Relaxed structures from a DFT study of these cases:
- solid Cu(hfac)2; molecular crystal, 1 formula unit per primitive cell
- gaseous Cu(hfac)2; 1 formula unit per primitive cell

They can include metastable forms, forms that only their symmetry keeps from distorting, and reference structures, such as a clean host or a free molecule. Many lattices were held, and may come from another functional.

The crystal (CuC10H2O4F12, net moment 1 μB), relaxed in rev-vdW-DF2 with the lattice free:
{"group": "P-1", "cell": {"a": 5.367, "b": 5.837, "c": 11.516, "alpha": 97.88, "beta": 102.06, "gamma": 93.05}, "sites": [["C", "2i", 0.136, 0.7553, 0.8736], ["C", "2i", 0.1658, 0.6098, 0.7556], ["C", "2i", 0.359, 0.4583, 0.762], ["C", "2i", 0.3834, 0.8398, 0.3265], ["C", "2i", 0.4075, 0.3319, 0.6582], ["Cu", "1g", 0, 0.5, 0.5], ["F", "2i", 0.1133, 0.2322, 0.1219], ["F", "2i", 0.2101, 0.7831, 0.2204], ["F", "2i", 0.2433, 0.9759, 0.8828], ["F", "2i", 0.2524, 0.8483, 0.416], ["F", "2i", 0.2534, 0.666, 0.9722], ["F", "2i", 0.4921, 0.0569, 0.3297], ["H", "2i", 0.4754, 0.44, 0.8489], ["O", "2i", 0.0093, 0.6507, 0.6628], ["O", "2i", 0.2941, 0.3319, 0.5496]]}

A free molecule (10 C, 1 Cu, 12 F, 2 H and 4 O atoms, net moment 1 μB), relaxed in rev-vdW-DF2:
29
pbc="F F F"
H 2.592 3.447 0.657
H -2.636 -3.411 -0.666
F 3.286 3.81 -1.563
F 3.456 1.837 -2.513
F 1.71 3.108 -2.922
F 2.305 3.68 2.986
F 2.004 1.676 3.833
F 0.279 2.994 3.481
F -3.314 -3.79 1.556
F -3.298 -1.861 2.607
F -1.633 -3.272 2.871
F -2.415 -3.592 -3.005
F -2.131 -1.555 -3.775
F -0.409 -2.908 -3.583
O 1.132 1.049 -1.157
O 0.533 0.978 1.572
O -1.022 -1.137 1.176
O -0.5 -1.004 -1.567
C 1.963 2.577 0.497
C -1.965 -2.575 -0.497
C 1.825 2.051 -0.791
C 1.302 1.992 1.58
C -1.766 -2.099 0.801
C -1.313 -1.983 -1.582
C 2.582 2.716 -1.96
C 1.479 2.599 2.988
C -2.515 -2.77 1.972
C -1.573 -2.523 -3.004
Cu 0.04 -0.032 0.007

A free molecule (10 C, 1 Cu, 12 F, 2 H and 4 O atoms, net moment 1 μB), relaxed in rev-vdW-DF2:
29
pbc="F F F"
H 0.147 -3.41 2.718
H -0.144 3.41 -2.718
F 3.281 -3.157 0.834
F 3.442 -1.748 2.514
F 2.484 -3.702 2.807
F -2.162 -3.672 3.103
F -3.222 -3.059 1.28
F -3.092 -1.686 2.993
F -2.479 3.71 -2.806
F -3.308 3.113 -0.863
F -3.42 1.739 -2.577
F 3.122 1.694 -2.933
F 2.166 3.664 -3.104
F 3.199 3.104 -1.248
O 1.436 -1.057 0.725
O -1.352 -1.026 0.918
O -1.441 1.049 -0.74
O 1.349 1.034 -0.903
C 0.11 -2.564 2.039
C -0.109 2.564 -2.039
C 1.297 -2.037 1.524
C -1.126 -2.011 1.691
C -1.299 2.031 -1.536
C 1.125 2.017 -1.679
C 2.642 -2.674 1.93
C -2.415 -2.62 2.279
C -2.643 2.662 -1.955
C 2.418 2.633 -2.253
Cu -0.004 0 0
